Relaxed structures from a DFT study of these cases:
- dicarbonyl(methylcyclopentadienyl)(nitrosyl)molybdenum adsorbed on a full inhibitor layer of acetic acid (bound by AcOH → C2H3O* + O* + ½ H2; 3.9 per nm²) on bare Mo(110)
- the reaction Mo(MeCp)(CO)2(NO) → O* + C8H7MoNO2* (Mo(MeCp)(CO)2(NO) = dicarbonyl(methylcyclopentadienyl)(nitrosyl)molybdenum) at a full inhibitor layer of acetic acid (bound by AcOH → C2H3O* + O* + ½ H2; 3.9 per nm²) on bare Mo(110)
- dicarbonyl(methylcyclopentadienyl)(nitrosyl)molybdenum adsorbed on a full inhibitor layer of acetic acid (bound by AcOH → C2H3O* + O* + ½ H2; 3.9 per nm²), less one molecule per cell, on bare Mo(110)
- the reaction Mo(MeCp)(CO)2(NO) → O* + C8H7MoNO2* (Mo(MeCp)(CO)2(NO) = dicarbonyl(methylcyclopentadienyl)(nitrosyl)molybdenum) at a full inhibitor layer of acetic acid (bound by AcOH → C2H3O* + O* + ½ H2; 3.9 per nm²), less one molecule per cell, on bare Mo(110)

They can include metastable forms and reference structures, such as a clean host or a free molecule. Learned potentials proposed many of the starting structures, and made any amorphous part.

A molecule (C8H7MoNO3), relaxed in r2SCAN+rVV10:
20
C8H7MoNO3
Mo 0.315 -1.03 -0.143
C -0.283 0.589 1.5
C -0.274 1.265 0.25
C 0.577 2.436 -0.115
C -1.281 0.672 -0.561
C -1.917 -0.363 0.192
C -1.298 -0.411 1.464
H 0.364 0.81 2.335
H 1.541 2.401 0.391
H 0.079 3.364 0.178
H 0.755 2.48 -1.188
H -1.535 0.975 -1.566
H -2.734 -0.981 -0.143
H -1.547 -1.09 2.266
C -0.115 -2.184 -1.689
O -0.412 -2.848 -2.581
C 1.965 -0.441 -1.056
O 2.916 -0.035 -1.562
N 1.18 -2.378 0.71
O 1.705 -3.23 1.317

A slab (C20H25Mo89NO15), relaxed in r2SCAN+rVV10 with the first 44 atoms held:
150
Lattice="12.9631 0 0 -6.1003 11.8623 0 0 0 27.5" pbc="T T F"
Mo 6.482 0 6
Mo 9.15 0.539 6
Mo 11.819 1.078 6
Mo 1.525 1.618 6
Mo 4.194 2.157 6
Mo 6.863 2.696 6
Mo 9.532 3.235 6
Mo -0.762 3.774 6
Mo 1.906 4.314 6
Mo 4.575 4.853 6
Mo 7.244 5.392 6
Mo -3.05 5.931 6
Mo -0.381 6.47 6
Mo 2.288 7.01 6
Mo 4.957 7.549 6
Mo 7.625 8.088 6
Mo -2.669 8.627 6
Mo 0 9.166 6
Mo 2.669 9.706 6
Mo 5.338 10.245 6
Mo -4.957 10.784 6
Mo -2.288 11.323 6
Mo 0 0 8.223
Mo 2.669 0.539 8.223
Mo 5.338 1.078 8.223
Mo 8.007 1.618 8.223
Mo 10.676 2.157 8.223
Mo 0.381 2.696 8.223
Mo 3.05 3.235 8.223
Mo 5.719 3.774 8.223
Mo 8.388 4.314 8.223
Mo -1.906 4.853 8.223
Mo 0.763 5.392 8.223
Mo 3.431 5.931 8.223
Mo 6.1 6.47 8.223
Mo 8.769 7.01 8.223
Mo -1.525 7.549 8.223
Mo 1.144 8.088 8.223
Mo 3.813 8.627 8.223
Mo 6.482 9.166 8.223
Mo -3.813 9.706 8.223
Mo -1.144 10.245 8.223
Mo 1.525 10.784 8.223
Mo 4.194 11.323 8.223
Mo 1.889 4.327 10.421
Mo 4.6 4.847 10.425
Mo 9.895 5.931 10.443
Mo 2.322 7.003 10.425
Mo 0.023 9.152 10.385
Mo 0.382 11.832 10.426
Mo 9.145 0.562 10.479
Mo 11.828 1.082 10.472
Mo 1.535 1.631 10.451
Mo 4.187 2.167 10.46
Mo 6.855 2.705 10.452
Mo 9.515 3.252 10.51
Mo -0.766 3.764 10.457
Mo 7.26 5.415 10.461
Mo -0.386 6.48 10.462
Mo 4.985 7.556 10.504
Mo 7.628 8.11 10.466
Mo -2.649 8.649 10.51
Mo 2.691 9.714 10.452
Mo 5.33 10.267 10.461
Mo -4.916 10.8 10.473
Mo -2.292 11.338 10.498
Mo 0.785 5.431 12.548
Mo 0.014 0.147 12.57
Mo 5.378 1.084 12.641
Mo 3.072 3.286 12.576
Mo 5.743 3.811 12.619
Mo 3.389 5.917 12.644
Mo -1.53 7.583 12.638
Mo 1.205 8.089 12.614
Mo 3.882 8.649 12.629
Mo 1.477 10.72 12.624
Mo 7.961 1.562 12.691
Mo 10.684 2.198 12.693
Mo 0.278 2.809 12.714
Mo 8.434 4.238 12.674
Mo -1.828 4.943 12.675
Mo 6.046 6.443 12.678
Mo 8.827 7.09 12.733
Mo 6.582 9.28 12.689
Mo -1.093 10.27 12.741
Mo 2.68 0.653 12.762
Mo -3.913 9.822 12.75
Mo 4.213 11.289 12.755
O 8.699 0.008 13.842
O 1.844 6.566 13.843
O 4.499 7.089 13.82
O 9.109 2.729 13.884
O -0.258 4.372 13.907
O 4.976 9.781 13.872
C 4.615 2.43 14.095
O 9.455 5.485 14.137
O 7.16 7.65 14.088
O -0.358 8.606 14.149
O 11.493 0.608 14.164
C -2.47 6.427 14.235
C 0.618 9.597 14.245
C -0.5 1.576 14.253
O 3.257 2.172 14.324
C 8.132 8.637 14.301
C -2.025 11.277 14.319
O -3.402 11.148 14.361
H 6.04 3.956 14.811
C 5.297 3.202 15.188
H 2.397 4.54 15.546
H 5.629 0.09 15.671
C -0.053 1.812 15.661
H 0.814 2.473 15.691
C -2.043 6.562 15.667
C 1.107 9.745 15.654
C -1.527 11.691 15.675
H 5.906 2.552 15.825
H 4.58 3.763 15.79
H -1.464 7.469 15.827
C 8.317 8.853 15.772
H 1.738 10.626 15.758
H -1.415 5.701 15.926
H 1.713 8.871 15.908
H -3.702 9.347 15.988
H 3.981 0.667 16.053
H 0.205 0.858 16.132
H 1.159 6.81 16.123
H 7.504 9.487 16.144
H -0.865 2.274 16.233
H -2.917 6.554 16.322
H 8.258 7.897 16.298
O 6.48 5.808 16.382
H 0.274 9.795 16.36
H -1.68 10.853 16.366
C 2.223 4.917 16.544
N 5.43 6.023 16.863
C 1.569 6.133 16.855
O 4.147 9.371 16.938
C 4.012 8.254 17.182
Mo 3.815 6.338 17.629
C 2.588 4.29 17.768
H 3.101 3.346 17.875
C 1.512 6.274 18.276
H 0.86 8.307 18.501
C 2.152 5.127 18.827
C 0.806 7.354 19.029
H -0.252 7.105 19.154
C 4.688 6.73 19.343
H 2.278 4.929 19.882
H 1.233 7.493 20.023
O 5.178 6.929 20.367

A slab (C20H25Mo89NO15), relaxed in r2SCAN+rVV10 with the first 44 atoms held:
150
Lattice="12.9631 0 0 -6.1003 11.8623 0 0 0 27.5" pbc="T T F"
Mo 6.482 0 6
Mo 9.15 0.539 6
Mo 11.819 1.078 6
Mo 1.525 1.618 6
Mo 4.194 2.157 6
Mo 6.863 2.696 6
Mo 9.532 3.235 6
Mo -0.762 3.774 6
Mo 1.906 4.314 6
Mo 4.575 4.853 6
Mo 7.244 5.392 6
Mo -3.05 5.931 6
Mo -0.381 6.47 6
Mo 2.288 7.01 6
Mo 4.957 7.549 6
Mo 7.625 8.088 6
Mo -2.669 8.627 6
Mo 0 9.166 6
Mo 2.669 9.706 6
Mo 5.338 10.245 6
Mo -4.957 10.784 6
Mo -2.288 11.323 6
Mo 0 0 8.223
Mo 2.669 0.539 8.223
Mo 5.338 1.078 8.223
Mo 8.007 1.618 8.223
Mo 10.676 2.157 8.223
Mo 0.381 2.696 8.223
Mo 3.05 3.235 8.223
Mo 5.719 3.774 8.223
Mo 8.388 4.314 8.223
Mo -1.906 4.853 8.223
Mo 0.763 5.392 8.223
Mo 3.431 5.931 8.223
Mo 6.1 6.47 8.223
Mo 8.769 7.01 8.223
Mo -1.525 7.549 8.223
Mo 1.144 8.088 8.223
Mo 3.813 8.627 8.223
Mo 6.482 9.166 8.223
Mo -3.813 9.706 8.223
Mo -1.144 10.245 8.223
Mo 1.525 10.784 8.223
Mo 4.194 11.323 8.223
Mo 1.888 4.325 10.422
Mo 4.602 4.847 10.425
Mo 9.895 5.931 10.442
Mo 2.32 7.002 10.423
Mo 0.023 9.154 10.385
Mo 0.38 11.835 10.432
Mo 9.144 0.562 10.48
Mo 11.828 1.081 10.473
Mo 1.535 1.63 10.452
Mo 4.187 2.166 10.463
Mo 6.855 2.707 10.455
Mo 9.515 3.251 10.511
Mo -0.766 3.763 10.458
Mo 7.263 5.414 10.457
Mo -0.386 6.48 10.463
Mo 4.985 7.557 10.496
Mo 7.629 8.111 10.465
Mo -2.649 8.65 10.511
Mo 2.688 9.716 10.45
Mo 5.331 10.268 10.462
Mo -4.916 10.798 10.472
Mo -2.291 11.34 10.502
Mo 0.014 0.143 12.571
Mo 3.073 3.289 12.58
Mo 5.74 3.815 12.615
Mo 0.786 5.43 12.552
Mo 3.386 5.917 12.635
Mo -1.532 7.585 12.635
Mo 1.205 8.088 12.613
Mo 3.879 8.652 12.619
Mo 1.474 10.722 12.629
Mo 5.382 1.101 12.658
Mo 7.958 1.564 12.696
Mo 10.682 2.199 12.693
Mo 0.277 2.807 12.716
Mo 8.43 4.241 12.677
Mo -1.829 4.94 12.673
Mo 6.052 6.447 12.661
Mo 8.827 7.086 12.733
Mo 6.58 9.277 12.694
Mo -3.917 9.818 12.75
Mo -1.095 10.276 12.746
Mo 2.684 0.645 12.759
Mo 4.21 11.289 12.755
O 8.698 0.009 13.844
O 1.844 6.563 13.849
O 4.505 7.092 13.8
O 9.109 2.733 13.885
O -0.262 4.371 13.905
O 4.969 9.775 13.871
C 4.594 2.456 14.117
O 9.453 5.487 14.143
O 7.155 7.631 14.109
O -0.362 8.618 14.138
O 11.488 0.614 14.155
C -2.461 6.421 14.231
C 0.639 9.581 14.25
C -0.496 1.571 14.254
O 3.239 2.15 14.309
C 8.134 8.621 14.301
C -2.031 11.266 14.326
O -3.406 11.141 14.364
H 5.961 3.975 14.922
C 5.197 3.234 15.259
H 5.632 0.075 15.67
C -0.043 1.792 15.661
H 0.813 2.467 15.691
C -2.011 6.548 15.656
H 3.137 6.685 15.698
C 1.144 9.681 15.656
C -1.525 11.674 15.681
H 4.43 3.793 15.801
H -1.388 7.427 15.802
C 8.346 8.846 15.769
H 1.843 10.512 15.76
H 5.743 2.575 15.942
H -1.422 5.66 15.913
H 1.677 8.756 15.907
H -3.647 9.294 15.969
H 3.984 0.644 16.071
H 0.234 0.835 16.116
H 5.802 6.71 16.051
H 7.573 9.524 16.146
H -0.862 2.225 16.245
H -2.873 6.587 16.325
H 8.257 7.9 16.309
H 0.33 9.796 16.373
H -1.667 10.83 16.368
C 3.658 6.475 16.62
C 5.071 6.47 16.81
O 5.207 10.648 16.766
N 4.81 9.693 17.316
H 0.998 6.578 17.391
H 1.295 4.898 17.823
C 3.04 6.118 17.849
C 1.573 5.93 18.054
C 5.331 6.116 18.158
Mo 4.236 8.193 18.168
H 6.302 6.004 18.616
C 2.548 9.067 18.704
C 4.071 5.906 18.803
O 1.531 9.531 18.984
H 1.278 6.133 19.084
H 3.925 5.613 19.833
C 5.07 8.782 19.857
O 5.587 9.085 20.84

A slab (C12H18Mo88O12), relaxed in r2SCAN+rVV10 with the first 44 atoms held:
130
Lattice="12.9631 0 0 -6.1003 11.8623 0 0 0 25" pbc="T T F"
Mo 6.482 0 6
Mo 9.15 0.539 6
Mo 11.819 1.078 6
Mo 1.525 1.618 6
Mo 4.194 2.157 6
Mo 6.863 2.696 6
Mo 9.532 3.235 6
Mo -0.762 3.774 6
Mo 1.906 4.314 6
Mo 4.575 4.853 6
Mo 7.244 5.392 6
Mo -3.05 5.931 6
Mo -0.381 6.47 6
Mo 2.288 7.01 6
Mo 4.957 7.549 6
Mo 7.625 8.088 6
Mo -2.669 8.627 6
Mo 0 9.166 6
Mo 2.669 9.706 6
Mo 5.338 10.245 6
Mo -4.957 10.784 6
Mo -2.288 11.323 6
Mo 0 0 8.223
Mo 2.669 0.539 8.223
Mo 5.338 1.078 8.223
Mo 8.007 1.618 8.223
Mo 10.676 2.157 8.223
Mo 0.381 2.696 8.223
Mo 3.05 3.235 8.223
Mo 5.719 3.774 8.223
Mo 8.388 4.314 8.223
Mo -1.906 4.853 8.223
Mo 0.763 5.392 8.223
Mo 3.431 5.931 8.223
Mo 6.1 6.47 8.223
Mo 8.769 7.01 8.223
Mo -1.525 7.549 8.223
Mo 1.144 8.088 8.223
Mo 3.813 8.627 8.223
Mo 6.482 9.166 8.223
Mo -3.813 9.706 8.223
Mo -1.144 10.245 8.223
Mo 1.525 10.784 8.223
Mo 4.194 11.323 8.223
Mo 6.86 2.709 10.445
Mo 1.892 4.322 10.437
Mo 4.605 4.857 10.43
Mo 7.265 5.416 10.447
Mo 9.906 5.938 10.44
Mo 2.318 7.002 10.422
Mo 0.019 9.162 10.4
Mo 5.317 10.261 10.445
Mo 0.381 11.839 10.434
Mo 9.145 0.56 10.475
Mo 11.827 1.078 10.469
Mo 1.537 1.629 10.452
Mo 4.187 2.173 10.458
Mo 9.518 3.252 10.51
Mo -0.76 3.767 10.456
Mo -0.386 6.481 10.468
Mo 4.985 7.554 10.5
Mo 7.639 8.111 10.463
Mo -2.646 8.653 10.524
Mo 2.684 9.714 10.454
Mo -4.934 10.785 10.455
Mo -2.294 11.333 10.511
Mo 0.024 0.141 12.549
Mo 5.426 1.101 12.647
Mo 3.107 3.287 12.602
Mo 5.747 3.813 12.59
Mo 0.788 5.431 12.555
Mo 1.194 8.09 12.614
Mo 3.873 8.643 12.628
Mo 1.476 10.732 12.633
Mo 2.678 0.614 12.677
Mo 7.966 1.559 12.697
Mo 10.678 2.194 12.679
Mo 0.252 2.809 12.719
Mo 8.419 4.25 12.669
Mo -1.815 4.932 12.678
Mo 3.394 5.913 12.655
Mo 6.063 6.443 12.685
Mo 8.805 7.04 12.68
Mo -1.536 7.592 12.65
Mo 6.535 9.271 12.667
Mo 4.218 11.31 12.74
Mo -3.89 9.797 12.818
Mo -1.162 10.309 12.784
O 1.85 6.56 13.842
O 4.514 7.097 13.821
O 8.711 0.016 13.851
O 9.114 2.742 13.878
O -0.265 4.378 13.917
O 4.947 9.78 13.873
C 4.656 2.437 14.137
O 9.457 5.504 14.114
O 7.305 7.593 14.076
O 11.548 0.549 14.189
C -0.496 1.561 14.249
O 3.325 2.005 14.238
C -2.47 6.446 14.225
O -0.297 8.623 14.15
C 7.881 8.869 14.336
C 0.69 9.6 14.253
O -3.588 11.268 14.378
C -2.375 10.7 14.477
H 6.032 3.693 15.243
C 5.146 3.066 15.414
C -0.016 1.819 15.644
C 1.261 9.701 15.638
H 2.208 10.238 15.611
H 0.795 2.547 15.654
C -2.07 6.582 15.663
H -1.189 7.211 15.768
C 7.614 9.24 15.761
H 4.364 3.679 15.87
H -5.116 10.288 15.935
C -2.037 10.405 15.911
H 1.426 8.694 16.035
H 6.558 9.063 15.989
H -1.395 9.536 16.013
H 0.336 0.885 16.093
H 5.452 2.286 16.122
H -1.847 5.589 16.066
H -0.844 2.205 16.247
H -2.894 7.008 16.244
H 0.593 10.235 16.317
H -1.519 11.272 16.337
H 8.212 8.625 16.443
H -2.953 10.256 16.485

A slab (C20H25Mo89NO15), relaxed in r2SCAN+rVV10 with the first 44 atoms held:
150
Lattice="12.9631 0 0 -6.1003 11.8623 0 0 0 27.5" pbc="T T F"
Mo 6.482 0 6
Mo 9.15 0.539 6
Mo 11.819 1.078 6
Mo 1.525 1.618 6
Mo 4.194 2.157 6
Mo 6.863 2.696 6
Mo 9.532 3.235 6
Mo -0.762 3.774 6
Mo 1.906 4.314 6
Mo 4.575 4.853 6
Mo 7.244 5.392 6
Mo -3.05 5.931 6
Mo -0.381 6.47 6
Mo 2.288 7.01 6
Mo 4.957 7.549 6
Mo 7.625 8.088 6
Mo -2.669 8.627 6
Mo 0 9.166 6
Mo 2.669 9.706 6
Mo 5.338 10.245 6
Mo -4.957 10.784 6
Mo -2.288 11.323 6
Mo 0 0 8.223
Mo 2.669 0.539 8.223
Mo 5.338 1.078 8.223
Mo 8.007 1.618 8.223
Mo 10.676 2.157 8.223
Mo 0.381 2.696 8.223
Mo 3.05 3.235 8.223
Mo 5.719 3.774 8.223
Mo 8.388 4.314 8.223
Mo -1.906 4.853 8.223
Mo 0.763 5.392 8.223
Mo 3.431 5.931 8.223
Mo 6.1 6.47 8.223
Mo 8.769 7.01 8.223
Mo -1.525 7.549 8.223
Mo 1.144 8.088 8.223
Mo 3.813 8.627 8.223
Mo 6.482 9.166 8.223
Mo -3.813 9.706 8.223
Mo -1.144 10.245 8.223
Mo 1.525 10.784 8.223
Mo 4.194 11.323 8.223
Mo 1.528 1.62 10.438
Mo 6.876 2.713 10.447
Mo 1.907 4.32 10.449
Mo 2.314 7.015 10.393
Mo 0.023 9.169 10.396
Mo 5.317 10.262 10.438
Mo 0.394 11.849 10.421
Mo 9.153 0.568 10.474
Mo 11.825 1.071 10.464
Mo 4.189 2.166 10.477
Mo 9.53 3.245 10.489
Mo -0.762 3.761 10.452
Mo 4.604 4.867 10.469
Mo 7.253 5.41 10.502
Mo 9.902 5.929 10.459
Mo -0.375 6.48 10.461
Mo 4.966 7.563 10.468
Mo 7.645 8.114 10.459
Mo -2.638 8.652 10.519
Mo 2.682 9.724 10.45
Mo -4.938 10.793 10.463
Mo -2.283 11.332 10.506
Mo 0.797 5.439 12.537
Mo -0.019 0.157 12.557
Mo 5.345 1.126 12.638
Mo 3.05 3.224 12.607
Mo -1.498 7.609 12.647
Mo 1.25 8.079 12.617
Mo 3.904 8.625 12.608
Mo 1.479 10.767 12.617
Mo 2.671 0.597 12.708
Mo 7.953 1.614 12.695
Mo 10.626 2.247 12.679
Mo 0.26 2.799 12.688
Mo 5.718 3.752 12.708
Mo -1.851 4.968 12.667
Mo 3.432 5.929 12.682
Mo 6.17 6.552 12.705
Mo 8.875 7.103 12.726
Mo 6.535 9.265 12.66
Mo 4.201 11.326 12.732
Mo 8.359 4.335 12.787
Mo -3.862 9.8 12.775
Mo -1.121 10.272 12.759
O 8.695 0.06 13.832
O 4.519 7.131 13.85
O 9.107 2.784 13.905
O -0.259 4.372 13.868
O 4.149 4.401 13.901
N 6.761 4.992 13.916
O 1.841 6.551 13.86
O 4.941 9.799 13.86
O 7.353 7.698 14.14
O -0.226 8.617 14.12
O 11.502 0.559 14.184
C -0.569 1.595 14.235
O 9.543 5.569 14.166
C 0.733 9.626 14.236
O 2.995 1.979 14.35
C -2.319 6.436 14.258
C 7.877 8.995 14.328
C 4.231 1.455 14.376
O -3.481 11.148 14.392
C -2.394 10.36 14.462
C -0.143 1.9 15.639
C -1.738 6.383 15.641
C 1.259 9.761 15.637
H 2.2 10.309 15.628
H 0.648 2.648 15.659
Mo 5.686 4.73 15.664
H 2.861 6.132 15.675
H -0.823 6.97 15.7
C 7.552 9.481 15.709
H 5.52 0.425 15.773
C 4.61 1.021 15.759
H -2.821 8.763 15.819
H 6.466 9.499 15.828
C -2.265 9.7 15.81
H -1.499 5.34 15.872
H -5.026 10.484 15.865
C 6.754 3.16 16.025
H 0.211 0.985 16.126
H 1.416 8.767 16.07
H -1.237 9.46 16.057
H 3.777 0.466 16.192
H -1.002 2.281 16.201
H 4.576 8.272 16.177
H 2.962 3.521 16.301
C 7.265 5.698 16.338
H 0.567 10.311 16.283
H 4.762 1.901 16.38
C 3.533 5.685 16.394
H -2.453 6.736 16.385
O 7.367 2.276 16.459
H 7.969 8.812 16.468
H -2.687 10.342 16.584
C 3.581 4.293 16.734
O 8.164 6.27 16.769
C 4.526 6.358 17.119
C 4.76 7.825 17.155
H 5.779 8.058 17.464
C 4.592 4.104 17.693
C 5.215 5.361 17.902
H 4.082 8.293 17.877
H 4.874 3.176 18.166
H 6.006 5.558 18.611

A slab (C18H22Mo89NO13), relaxed in r2SCAN+rVV10 with the first 44 atoms held:
143
Lattice="12.9631 0 0 -6.1003 11.8623 0 0 0 27.5" pbc="T T F"
Mo 6.482 0 6
Mo 9.15 0.539 6
Mo 11.819 1.078 6
Mo 1.525 1.618 6
Mo 4.194 2.157 6
Mo 6.863 2.696 6
Mo 9.532 3.235 6
Mo -0.762 3.774 6
Mo 1.906 4.314 6
Mo 4.575 4.853 6
Mo 7.244 5.392 6
Mo -3.05 5.931 6
Mo -0.381 6.47 6
Mo 2.288 7.01 6
Mo 4.957 7.549 6
Mo 7.625 8.088 6
Mo -2.669 8.627 6
Mo 0 9.166 6
Mo 2.669 9.706 6
Mo 5.338 10.245 6
Mo -4.957 10.784 6
Mo -2.288 11.323 6
Mo 0 0 8.223
Mo 2.669 0.539 8.223
Mo 5.338 1.078 8.223
Mo 8.007 1.618 8.223
Mo 10.676 2.157 8.223
Mo 0.381 2.696 8.223
Mo 3.05 3.235 8.223
Mo 5.719 3.774 8.223
Mo 8.388 4.314 8.223
Mo -1.906 4.853 8.223
Mo 0.763 5.392 8.223
Mo 3.431 5.931 8.223
Mo 6.1 6.47 8.223
Mo 8.769 7.01 8.223
Mo -1.525 7.549 8.223
Mo 1.144 8.088 8.223
Mo 3.813 8.627 8.223
Mo 6.482 9.166 8.223
Mo -3.813 9.706 8.223
Mo -1.144 10.245 8.223
Mo 1.525 10.784 8.223
Mo 4.194 11.323 8.223
Mo 1.895 4.325 10.432
Mo 9.918 5.896 10.401
Mo 7.641 8.066 10.439
Mo 0.037 9.152 10.363
Mo 0.381 11.841 10.402
Mo 9.124 0.578 10.49
Mo 11.801 1.054 10.51
Mo 1.524 1.6 10.453
Mo 4.167 2.17 10.462
Mo 6.835 2.724 10.452
Mo 9.504 3.261 10.489
Mo -0.758 3.727 10.453
Mo 4.597 4.869 10.454
Mo 7.256 5.415 10.452
Mo -0.367 6.463 10.458
Mo 2.332 7.031 10.473
Mo 4.998 7.559 10.509
Mo -2.642 8.616 10.461
Mo 2.685 9.732 10.485
Mo 5.343 10.256 10.499
Mo -4.927 10.761 10.462
Mo -2.281 11.328 10.475
Mo 5.36 1.109 12.636
Mo 0.279 2.73 12.644
Mo 3.065 3.271 12.611
Mo 5.693 3.832 12.597
Mo -1.856 4.899 12.627
Mo 0.769 5.393 12.569
Mo -1.51 7.607 12.571
Mo -1.138 10.266 12.596
Mo 1.447 10.728 12.587
Mo 2.628 0.602 12.746
Mo 7.895 1.587 12.669
Mo 8.352 4.327 12.687
Mo 3.373 5.944 12.675
Mo 8.885 6.98 12.716
Mo 1.099 8.077 12.669
Mo 3.891 8.784 12.689
Mo 6.712 9.12 12.712
Mo -3.844 9.735 12.654
Mo -6.088 11.844 12.663
Mo 10.625 2.254 12.762
Mo 6.042 6.479 12.768
Mo 4.084 11.438 12.807
O 8.519 0.053 13.879
O 8.971 2.816 13.852
O -0.279 4.3 13.859
O 1.802 6.523 13.856
O 4.444 7.148 13.902
C 12.258 1.343 14.169
C 4.58 2.364 14.152
O 9.569 5.423 14.179
C -2.408 6.415 14.16
N 4.874 10.027 14.163
O 6.267 10.418 14.245
O 10.923 0.949 14.312
O 3.211 2.048 14.292
O 6.734 7.755 14.345
C 8.072 8.122 14.284
O -3.502 11.049 14.326
C -2.137 10.981 14.269
O 1.178 9.228 14.659
C 2.38 9.035 14.828
H 5.973 3.681 15.185
H 0.874 2.197 15.382
C 5.149 2.983 15.404
C -0.114 1.743 15.493
C -1.795 6.632 15.511
H -1.17 7.53 15.516
C 8.52 8.595 15.636
Mo 4.068 8.713 15.566
H -3.393 8.875 15.645
C -1.515 11.214 15.62
H -0.428 11.267 15.569
H -1.16 5.771 15.749
H 3.579 5.704 15.924
H -0.776 2.443 16.013
H 4.373 3.519 15.958
H 7.918 9.453 15.953
H 4.188 0.275 16.055
H 0.001 0.842 16.108
H 5.579 2.21 16.053
H -2.563 6.725 16.282
H 1.106 6.695 16.328
H -1.797 10.391 16.288
H 8.365 7.783 16.357
C 3.958 10.531 16.387
H 6.074 6.563 16.453
C 3.842 6.524 16.576
C 5.167 6.987 16.853
O 3.907 11.573 16.856
C 1.436 7.175 17.249
C 2.915 7.351 17.236
H 0.921 8.131 17.346
C 5.066 8.125 17.673
C 3.667 8.366 17.888
H 1.139 6.544 18.091
H 5.881 8.711 18.069
H 3.248 9.148 18.504

A slab (C18H22Mo89NO13), relaxed in r2SCAN+rVV10 with the first 44 atoms held:
143
Lattice="12.9631 0 0 -6.1003 11.8623 0 0 0 27.5" pbc="T T F"
Mo 6.482 0 6
Mo 9.15 0.539 6
Mo 11.819 1.078 6
Mo 1.525 1.618 6
Mo 4.194 2.157 6
Mo 6.863 2.696 6
Mo 9.532 3.235 6
Mo -0.762 3.774 6
Mo 1.906 4.314 6
Mo 4.575 4.853 6
Mo 7.244 5.392 6
Mo -3.05 5.931 6
Mo -0.381 6.47 6
Mo 2.288 7.01 6
Mo 4.957 7.549 6
Mo 7.625 8.088 6
Mo -2.669 8.627 6
Mo 0 9.166 6
Mo 2.669 9.706 6
Mo 5.338 10.245 6
Mo -4.957 10.784 6
Mo -2.288 11.323 6
Mo 0 0 8.223
Mo 2.669 0.539 8.223
Mo 5.338 1.078 8.223
Mo 8.007 1.618 8.223
Mo 10.676 2.157 8.223
Mo 0.381 2.696 8.223
Mo 3.05 3.235 8.223
Mo 5.719 3.774 8.223
Mo 8.388 4.314 8.223
Mo -1.906 4.853 8.223
Mo 0.763 5.392 8.223
Mo 3.431 5.931 8.223
Mo 6.1 6.47 8.223
Mo 8.769 7.01 8.223
Mo -1.525 7.549 8.223
Mo 1.144 8.088 8.223
Mo 3.813 8.627 8.223
Mo 6.482 9.166 8.223
Mo -3.813 9.706 8.223
Mo -1.144 10.245 8.223
Mo 1.525 10.784 8.223
Mo 4.194 11.323 8.223
Mo 1.539 1.629 10.43
Mo 6.846 2.698 10.446
Mo -0.771 3.756 10.437
Mo 1.884 4.331 10.399
Mo 4.607 4.852 10.414
Mo 7.275 5.409 10.435
Mo 2.326 7.013 10.442
Mo 0.021 9.15 10.439
Mo 0.378 11.824 10.442
Mo 9.136 0.547 10.482
Mo 11.836 1.079 10.452
Mo 4.184 2.163 10.452
Mo 9.513 3.239 10.501
Mo 9.904 5.947 10.457
Mo -0.4 6.479 10.468
Mo 5.002 7.547 10.475
Mo 7.64 8.114 10.452
Mo -2.63 8.663 10.526
Mo 2.68 9.703 10.482
Mo 5.324 10.251 10.453
Mo -4.91 10.797 10.474
Mo -2.282 11.337 10.517
Mo 3.07 3.289 12.53
Mo 0.761 5.397 12.527
Mo 0.041 0.151 12.554
Mo 5.752 3.817 12.588
Mo -1.836 4.88 12.643
Mo 3.413 5.922 12.61
Mo 6.039 6.494 12.64
Mo 5.395 1.078 12.675
Mo 7.975 1.553 12.682
Mo 10.665 2.196 12.666
Mo 0.276 2.776 12.694
Mo 8.384 4.258 12.663
Mo 8.767 7.093 12.685
Mo -1.579 7.581 12.711
Mo 1.086 8.017 12.731
Mo 3.831 8.689 12.716
Mo 6.555 9.301 12.663
Mo 1.51 10.701 12.717
Mo 4.31 11.359 12.732
Mo 2.668 0.653 12.76
Mo -3.861 9.777 12.777
Mo -1.046 10.273 12.827
O 8.784 0.068 13.822
O 1.891 6.402 13.805
O 4.519 7.064 13.83
O 9.119 2.761 13.87
O -0.271 4.338 13.877
N 2.294 9.155 13.878
O 5.012 9.828 13.89
C 4.593 2.509 14.07
O 9.302 5.575 14.075
O 7.21 7.663 14.067
O 11.597 0.528 14.245
C -2.429 6.271 14.225
C -0.496 1.574 14.261
O 3.228 2.214 14.267
C 8.028 8.784 14.323
O -3.366 11.153 14.341
C -1.996 11.384 14.349
H 5.945 4.081 14.819
C 5.191 3.334 15.182
Mo 1.136 9.367 15.508
C -0.006 1.887 15.643
H 0.767 2.655 15.631
C -1.968 6.06 15.635
C 4.454 0.095 15.694
H 4.416 3.905 15.701
C -0.819 9.068 15.658
H 5.494 0.399 15.751
H -1.991 4.986 15.85
H -0.955 6.414 15.782
C 7.998 9.081 15.788
H 3.803 10.828 15.805
H 3.803 0.939 15.922
H 5.75 2.716 15.891
H 7.741 0.521 16.019
C 1.261 7.465 15.965
H -4.405 9.983 16.016
H 0.395 0.977 16.102
O -1.886 8.896 16.086
H 6.954 9.198 16.1
H -0.844 2.244 16.252
H -2.633 6.566 16.338
H 8.427 8.245 16.349
C 2.938 10.627 16.417
H -1.848 11.194 16.447
O 1.357 6.439 16.485
C 1.781 11.439 16.521
C 2.733 9.464 17.197
H 3.434 8.651 17.317
C 0.864 10.774 17.378
H -0.1 11.141 17.688
C 1.44 9.551 17.818
H 1.248 7.623 18.744
H -0.214 8.613 18.805
C 0.875 8.64 18.855
H 1.156 8.993 19.852
